Relaxed surfaces of Zr3NiO (Cmcm)

Miller indices refer to the conventional cell with roughly a = 3.3 Å, b = 10.9 Å, c = 8.8 Å. A slab's termination, or an adsorbate's site, needn't be the most stable one. Unless it was free, the lattice is the bulk crystal's, which may come from another functional.

A (010) slab (4 Ni, 4 O and 12 Zr atoms), relaxed in RPBE with the first 10 atoms held:
20
Lattice="3.3724 0 0 0 8.8853 0 0 0 25.326" pbc="T T F"
O 0 4.637 6.533
O 0 8.691 6.533
Zr 0 6.664 7.119
Zr 1.686 0.548 7.579
Zr 1.686 3.894 7.579
Ni 0 2.221 8.959
Ni 1.686 6.664 9.048
Zr 0 4.966 10.28
Zr 0 8.362 10.28
Zr 1.686 2.221 11.055
O 1.686 0.001 11.716
O 1.686 4.442 11.716
Zr 1.686 6.664 12.487
Zr 0 0.474 13.268
Zr 0 3.969 13.268
Ni 1.686 2.221 14.305
Ni 0 6.664 14.668
Zr 1.686 4.952 15.756
Zr 1.686 8.376 15.756
Zr 0 2.221 16.224

A (010) slab (4 Ni, 4 O and 12 Zr atoms), relaxed in RPBE with the first 10 atoms held:
20
Lattice="3.3724 0 0 0 8.8853 0 0 0 25.326" pbc="T T F"
Zr 0 2.221 6.555
Zr 1.686 4.948 7.068
Zr 1.686 8.38 7.068
Ni 0 6.664 8.165
Ni 1.686 2.221 8.474
Zr 0 0.523 9.564
Zr 0 3.919 9.564
Zr 1.686 6.664 10.34
O 1.686 0 11.055
O 1.686 4.443 11.055
Zr 1.686 2.221 11.762
Zr 0 4.969 12.524
Zr 0 8.359 12.524
Ni 1.686 6.664 13.768
Ni 0 2.221 13.856
Zr 1.686 0.548 15.229
Zr 1.686 3.894 15.229
Zr 0 6.664 15.691
O 0 4.637 16.276
O 0 8.691 16.276

A (010) slab with H added as an adsorbate (1 H, 8 Ni, 8 O and 24 Zr atoms), relaxed in RPBE with the first 20 atoms held:
41
Lattice="6.7448 0 0 0 8.8853 0 0 0 25.326" pbc="T T F"
O 0 4.637 6.533
O 3.372 4.637 6.533
O 0 8.691 6.533
O 3.372 8.691 6.533
Zr 0 6.664 7.119
Zr 3.372 6.664 7.119
Zr 1.686 0.548 7.579
Zr 5.059 0.548 7.579
Zr 1.686 3.894 7.579
Zr 5.059 3.894 7.579
Ni 0 2.221 8.959
Ni 3.372 2.221 8.959
Ni 1.686 6.664 9.048
Ni 5.059 6.664 9.048
Zr 0 4.966 10.28
Zr 3.372 4.966 10.28
Zr 0 8.362 10.28
Zr 3.372 8.362 10.28
Zr 1.686 2.221 11.055
Zr 5.059 2.221 11.055
O 5.059 0.005 11.717
O 1.686 4.444 11.718
O 5.059 4.44 11.722
O 1.686 8.882 11.714
Zr 1.686 6.664 12.486
Zr 5.059 6.669 12.473
Zr 0.001 0.469 13.261
Zr 3.371 0.469 13.261
Zr 3.377 3.968 13.276
Zr 6.74 3.968 13.276
Ni 1.686 2.221 14.272
Ni 5.059 2.223 14.332
Ni 3.391 6.649 14.659
Ni 6.727 6.649 14.659
Zr 5.059 8.366 15.718
Zr 1.686 4.962 15.76
Zr 5.059 4.962 15.782
Zr 1.686 8.381 15.769
Zr 0.052 2.211 16.229
Zr 3.321 2.211 16.229
H 1.686 1.106 17.157

A (010) slab with H added as an adsorbate (1 H, 8 Ni, 8 O and 24 Zr atoms), relaxed in RPBE with the first 20 atoms held:
41
Lattice="6.7448 0 0 0 8.8853 0 0 0 25.326" pbc="T T F"
O 0 4.637 6.533
O 3.372 4.637 6.533
O 0 8.691 6.533
O 3.372 8.691 6.533
Zr 0 6.664 7.119
Zr 3.372 6.664 7.119
Zr 1.686 0.548 7.579
Zr 5.059 0.548 7.579
Zr 1.686 3.894 7.579
Zr 5.059 3.894 7.579
Ni 0 2.221 8.959
Ni 3.372 2.221 8.959
Ni 1.686 6.664 9.048
Ni 5.059 6.664 9.048
Zr 0 4.966 10.28
Zr 3.372 4.966 10.28
Zr 0 8.362 10.28
Zr 3.372 8.362 10.28
Zr 1.686 2.221 11.055
Zr 5.059 2.221 11.055
O 1.694 0.009 11.724
O 5.051 0.009 11.724
O 1.694 4.445 11.715
O 5.051 4.445 11.715
Zr 1.71 6.667 12.481
Zr 5.034 6.667 12.481
Zr 0 4.021 13.242
Zr 0 0.43 13.264
Zr 3.372 0.519 13.291
Zr 3.372 3.921 13.266
Ni 1.536 2.232 14.331
Ni 5.209 2.232 14.331
Ni 0 6.629 14.648
Ni 3.372 6.644 14.664
Zr 1.694 4.98 15.736
Zr 5.051 4.98 15.736
Zr 1.647 8.391 15.797
Zr 5.098 8.391 15.797
Zr 3.372 2.211 16.091
Zr 0 2.113 16.371
H 0 0.121 17.071

A (010) slab with H added as an adsorbate (1 H, 8 Ni, 8 O and 24 Zr atoms), relaxed in RPBE with the first 20 atoms held:
41
Lattice="6.7448 0 0 0 8.8853 0 0 0 25.326" pbc="T T F"
O 0 4.637 6.533
O 3.372 4.637 6.533
O 0 8.691 6.533
O 3.372 8.691 6.533
Zr 0 6.664 7.119
Zr 3.372 6.664 7.119
Zr 1.686 0.548 7.579
Zr 5.059 0.548 7.579
Zr 1.686 3.894 7.579
Zr 5.059 3.894 7.579
Ni 0 2.221 8.959
Ni 3.372 2.221 8.959
Ni 1.686 6.664 9.048
Ni 5.059 6.664 9.048
Zr 0 4.966 10.28
Zr 3.372 4.966 10.28
Zr 0 8.362 10.28
Zr 3.372 8.362 10.28
Zr 1.686 2.221 11.055
Zr 5.059 2.221 11.055
O 1.678 0.002 11.718
O 5.067 0.002 11.718
O 1.678 4.441 11.718
O 5.067 4.441 11.718
Zr 1.677 6.664 12.477
Zr 5.068 6.664 12.477
Zr 3.372 0.433 13.263
Zr 0 0.512 13.281
Zr 0 3.931 13.281
Zr 3.372 4.009 13.263
Ni 1.82 2.221 14.313
Ni 4.925 2.221 14.313
Ni 0 6.664 14.644
Ni 3.372 6.664 14.66
Zr 1.706 4.929 15.758
Zr 5.039 4.929 15.758
Zr 1.706 8.399 15.758
Zr 5.039 8.399 15.758
Zr 0 2.221 16.095
H 0 6.664 16.321
Zr 3.372 2.221 16.375

A (010) slab with Cl added as an adsorbate (1 Cl, 8 Ni, 8 O and 24 Zr atoms), relaxed in RPBE with the first 20 atoms held:
41
Lattice="6.7448 0 0 0 8.8853 0 0 0 25.326" pbc="T T F"
O 0 4.637 6.533
O 3.372 4.637 6.533
O 0 8.691 6.533
O 3.372 8.691 6.533
Zr 0 6.664 7.119
Zr 3.372 6.664 7.119
Zr 1.686 0.548 7.579
Zr 5.059 0.548 7.579
Zr 1.686 3.894 7.579
Zr 5.059 3.894 7.579
Ni 0 2.221 8.959
Ni 3.372 2.221 8.959
Ni 1.686 6.664 9.048
Ni 5.059 6.664 9.048
Zr 0 4.966 10.28
Zr 3.372 4.966 10.28
Zr 0 8.362 10.28
Zr 3.372 8.362 10.28
Zr 1.686 2.221 11.055
Zr 5.059 2.221 11.055
O 1.686 0.012 11.716
O 1.686 4.439 11.714
O 5.059 4.443 11.715
O 5.059 8.879 11.727
Zr 1.686 6.664 12.51
Zr 5.059 6.658 12.457
Zr 0.002 0.483 13.278
Zr 3.371 0.483 13.278
Zr 0.004 3.964 13.261
Zr 3.368 3.964 13.261
Ni 5.059 2.223 14.284
Ni 1.686 2.225 14.358
Ni 3.428 6.685 14.652
Ni 6.689 6.685 14.652
Zr 1.686 5.024 15.732
Zr 5.059 4.958 15.707
Zr 1.686 8.36 15.702
Zr 5.059 8.422 15.836
Zr 3.448 2.227 16.267
Zr 6.669 2.227 16.267
Cl 1.686 3.452 17.958

A (010) slab with Cl added as an adsorbate (1 Cl, 8 Ni, 8 O and 24 Zr atoms), relaxed in RPBE with the first 20 atoms held:
41
Lattice="6.7448 0 0 0 8.8853 0 0 0 25.326" pbc="T T F"
O 0 4.637 6.533
O 3.372 4.637 6.533
O 0 8.691 6.533
O 3.372 8.691 6.533
Zr 0 6.664 7.119
Zr 3.372 6.664 7.119
Zr 1.686 0.548 7.579
Zr 5.059 0.548 7.579
Zr 1.686 3.894 7.579
Zr 5.059 3.894 7.579
Ni 0 2.221 8.959
Ni 3.372 2.221 8.959
Ni 1.686 6.664 9.048
Ni 5.059 6.664 9.048
Zr 0 4.966 10.28
Zr 3.372 4.966 10.28
Zr 0 8.362 10.28
Zr 3.372 8.362 10.28
Zr 1.686 2.221 11.055
Zr 5.059 2.221 11.055
O 1.688 0.008 11.724
O 5.057 0.008 11.724
O 1.694 4.447 11.713
O 5.051 4.447 11.713
Zr 1.708 6.667 12.484
Zr 5.037 6.667 12.484
Zr 0 4.025 13.243
Zr 0 0.421 13.279
Zr 3.372 0.517 13.279
Zr 3.372 3.924 13.259
Ni 1.521 2.233 14.318
Ni 5.224 2.233 14.318
Ni 0 6.664 14.656
Ni 3.372 6.655 14.662
Zr 1.673 4.992 15.728
Zr 5.072 4.992 15.728
Zr 1.696 8.396 15.804
Zr 5.049 8.396 15.804
Zr 3.372 2.24 16.019
Zr 0 2.207 16.387
Cl 0 8.87 17.88
